Relaxed point defects in Ge3N4 (P31c)

Each is one defect in a periodic cell, named by the atoms that it adds and removes. Nearby atoms may have rearranged, and its site needn't be the most stable one. Unless it was free, the lattice is the bulk crystal's, which may come from another functional.

Lu in place of one Ge atom (Ge35LuN48, charge -1), loosely relaxed in r2SCAN:
84
Lattice="4.1073 -7.114 5.9397 -8.2146 0 5.9397 -4.1073 -7.114 -5.9397" pbc="T T T"
N -4.082 -7.153 -4.147
N -2.789 -9.444 -2.677
N -6.748 -7.135 -2.668
N -2.754 -4.835 -2.686
N -5.339 -9.876 -1.376
N -9.335 -6.75 -1.326
N -1.1 -6.75 -1.344
N -5.987 -4.664 -1.266
N -1.208 -2.784 -1.346
Ge -3.786 -8.901 -1.19
N -4.115 -7.079 -1.214
Ge -5.851 -6.489 -1.182
Ge -2.71 -5.897 -1.179
Lu -1.312 -10.686 -0.13
Ge -6.539 -10.148 -0.01
Ge -8.462 -7.678 0.003
Ge -0.194 -7.617 0.003
Ge -5.537 -3.46 0.023
Ge -2.44 -3.039 0.003
N -2.928 -9.356 0.311
N -6.732 -7.107 0.297
N -2.809 -4.827 0.292
N -5.928 -9.545 1.632
N -9.32 -7.436 1.627
N -1.145 -7.415 1.582
N -5.323 -4.332 1.625
N -1.769 -2.433 1.615
Ge 0.329 -12.452 1.834
N -1.253 -11.625 1.779
Ge -10.914 -8.35 1.796
Ge -2.749 -8.305 1.753
Ge -5.849 -7.714 1.796
N -4.131 -7.088 1.838
Ge -3.776 -5.3 1.791
Ge -1.729 -0.589 1.78
N -0.052 -4.793 2.497
N -8.207 -4.744 2.549
N -4.105 -11.852 2.553
Ge 1.625 -4.131 2.849
Ge -4.36 -13.621 2.985
Ge -2.445 -11.175 3.02
Ge -5.522 -10.759 2.958
Ge -0.273 -6.58 2.958
Ge -8.462 -6.524 2.979
Ge -6.545 -4.061 2.951
Ge -9.616 -3.625 2.958
Ge -1.43 -3.648 2.956
N -6.897 -11.958 3.241
N -2.749 -9.36 3.258
N 1.362 -7.398 3.254
N -6.729 -7.092 3.271
N -2.817 -4.824 3.268
N -6.894 -2.274 3.252
N 2.394 -4.923 4.258
N -5.852 -4.655 4.546
N -5.231 -9.953 4.589
N -1.112 -6.783 4.597
Ge 2.337 -6.659 4.644
Ge -6.875 -13.026 4.745
Ge -3.733 -8.91 4.741
N -4.108 -7.11 4.795
Ge -5.832 -6.478 4.764
Ge -2.719 -5.906 4.757
Ge -7.858 -1.832 4.76
N -7.991 -9.269 5.381
N -4.086 -2.333 5.491
N -0.004 -9.482 5.551
Ge -6.495 -10.125 5.908
Ge -5.492 -3.452 5.878
Ge -0.258 -7.697 5.953
N -7.086 -11.888 6.173
N -2.774 -9.34 6.233
N 1.484 -7.137 6.205
N -2.794 -4.824 6.225
N -6.883 -2.295 6.224
N -6.725 -6.9 6.306
N -5.777 -9.56 7.512
N -5.312 -4.301 7.482
N -1.111 -7.418 7.575
Ge -2.728 -8.283 7.736
Ge -5.851 -7.727 7.699
Ge -3.789 -5.282 7.721
N -4.126 -7.089 7.772
N -4.111 -7.167 10.708

Lu in place of one Ge atom (Ge35LuN48, charge +1, atomic moments summing to 1.5 μB), loosely relaxed in r2SCAN:
84
Lattice="4.1073 -7.114 5.9397 -8.2146 0 5.9397 -4.1073 -7.114 -5.9397" pbc="T T T"
N -4.087 -7.15 -4.148
N -2.773 -9.45 -2.673
N -6.75 -7.135 -2.666
N -2.759 -4.836 -2.686
N -5.338 -9.886 -1.372
N -1.102 -6.753 -1.353
N -4.119 -7.088 -1.258
N -9.334 -6.747 -1.325
N -5.972 -4.661 -1.288
N -1.218 -2.775 -1.34
Ge -3.787 -8.923 -1.197
Ge -5.869 -6.481 -1.181
Ge -2.708 -5.892 -1.181
Lu -1.269 -10.686 -0.193
Ge -6.54 -10.149 -0.009
Ge -8.461 -7.678 0.003
Ge -0.2 -7.547 0.024
Ge -5.539 -3.464 0.015
Ge -2.447 -3.046 0.005
N -2.857 -9.331 0.274
N -6.731 -7.105 0.301
N -2.809 -4.837 0.295
N -5.906 -9.547 1.623
N -9.325 -7.42 1.622
N -1.133 -7.437 1.6
N -5.332 -4.337 1.617
N -1.767 -2.441 1.615
N -1.263 -11.598 1.728
Ge 0.312 -12.426 1.84
Ge -10.895 -8.357 1.798
Ge -2.745 -8.318 1.751
Ge -5.859 -7.722 1.799
N -4.13 -7.092 1.817
Ge -3.783 -5.289 1.793
Ge -1.752 -0.608 1.789
N -0.068 -4.803 2.501
N -8.205 -4.74 2.55
N -4.109 -11.858 2.552
Ge 1.601 -4.135 2.82
Ge -5.52 -10.764 2.944
Ge -6.543 -4.055 2.947
Ge -4.362 -13.626 2.983
Ge -2.445 -11.183 2.999
Ge -0.276 -6.585 2.979
Ge -8.46 -6.515 2.971
Ge -1.443 -3.651 2.96
Ge -9.613 -3.629 2.975
N -2.766 -9.37 3.248
N -6.919 -11.937 3.255
N 1.364 -7.395 3.261
N -6.739 -7.121 3.287
N -2.823 -4.832 3.27
N -6.898 -2.271 3.259
N 2.371 -4.932 4.255
N -5.854 -4.65 4.543
N -5.243 -9.934 4.573
N -1.119 -6.796 4.603
Ge -6.855 -13.016 4.745
Ge -3.726 -8.911 4.738
Ge 2.319 -6.682 4.663
N -4.11 -7.108 4.795
Ge -5.835 -6.463 4.76
Ge -2.711 -5.9 4.763
Ge -7.858 -1.851 4.769
N -7.944 -9.231 5.408
N -4.087 -2.333 5.502
N -0.007 -9.485 5.551
Ge -6.431 -10.147 5.934
Ge -5.489 -3.454 5.878
Ge -0.269 -7.707 5.959
N -7.114 -11.87 6.165
N -2.781 -9.346 6.232
N 1.472 -7.131 6.218
N -2.792 -4.825 6.23
N -6.885 -2.299 6.234
N -6.713 -6.894 6.31
N -5.778 -9.557 7.531
N -5.317 -4.314 7.484
N -1.116 -7.417 7.576
Ge -2.717 -8.294 7.739
Ge -5.854 -7.726 7.71
Ge -3.783 -5.274 7.72
N -4.121 -7.09 7.8
N -4.11 -7.162 10.736

Lu in place of one Ge atom (Ge35LuN48, atomic moments summing to 0.7 μB), loosely relaxed in r2SCAN:
84
Lattice="4.1073 -7.114 5.9397 -8.2146 0 5.9397 -4.1073 -7.114 -5.9397" pbc="T T T"
N -4.083 -7.153 -4.152
N -2.782 -9.447 -2.673
N -6.749 -7.133 -2.667
N -2.754 -4.837 -2.685
N -5.34 -9.88 -1.375
N -9.335 -6.751 -1.327
N -1.1 -6.754 -1.349
N -5.982 -4.662 -1.275
N -1.214 -2.78 -1.345
Ge -3.791 -8.91 -1.194
N -4.116 -7.081 -1.24
Ge -5.86 -6.484 -1.181
Ge -2.704 -5.894 -1.178
Lu -1.301 -10.682 -0.151
Ge -6.541 -10.15 -0.01
Ge -8.462 -7.68 0.002
Ge -0.192 -7.593 0.008
Ge -5.539 -3.461 0.021
Ge -2.444 -3.041 0.003
N -2.906 -9.342 0.298
N -6.731 -7.108 0.299
N -2.811 -4.83 0.294
N -5.921 -9.548 1.628
N -9.318 -7.431 1.625
N -1.14 -7.42 1.586
N -5.328 -4.333 1.623
N -1.767 -2.437 1.614
Ge 0.324 -12.437 1.838
N -1.256 -11.616 1.761
Ge -10.9 -8.355 1.798
Ge -2.744 -8.306 1.754
Ge -5.855 -7.72 1.798
N -4.132 -7.088 1.826
Ge -3.78 -5.292 1.793
Ge -1.742 -0.599 1.785
N -0.056 -4.796 2.5
N -8.206 -4.742 2.549
N -4.106 -11.854 2.551
Ge 1.619 -4.135 2.838
Ge -4.362 -13.622 2.983
Ge -2.445 -11.177 3.012
Ge -5.521 -10.76 2.952
Ge -0.274 -6.581 2.966
Ge -8.46 -6.519 2.976
Ge -6.545 -4.058 2.951
Ge -9.614 -3.626 2.962
Ge -1.434 -3.65 2.957
N -6.902 -11.952 3.247
N -2.758 -9.363 3.253
N 1.363 -7.396 3.257
N -6.732 -7.106 3.278
N -2.816 -4.83 3.268
N -6.897 -2.272 3.256
N 2.394 -4.926 4.256
N -5.853 -4.653 4.545
N -5.237 -9.945 4.581
N -1.114 -6.788 4.599
Ge -6.862 -13.018 4.748
Ge -3.732 -8.912 4.74
Ge 2.324 -6.664 4.653
N -4.108 -7.11 4.791
Ge -5.833 -6.471 4.763
Ge -2.714 -5.905 4.76
Ge -7.859 -1.842 4.763
N -7.981 -9.259 5.391
N -4.087 -2.333 5.494
N -0.007 -9.484 5.551
Ge -6.476 -10.131 5.915
Ge -5.49 -3.453 5.878
Ge -0.264 -7.702 5.954
N -7.09 -11.883 6.174
N -2.777 -9.341 6.233
N 1.479 -7.138 6.211
N -2.796 -4.826 6.228
N -6.884 -2.294 6.228
N -6.718 -6.898 6.308
N -5.782 -9.56 7.517
N -5.313 -4.305 7.482
N -1.113 -7.417 7.574
Ge -2.722 -8.288 7.737
Ge -5.853 -7.73 7.703
Ge -3.787 -5.278 7.723
N -4.124 -7.091 7.789
N -4.114 -7.161 10.731
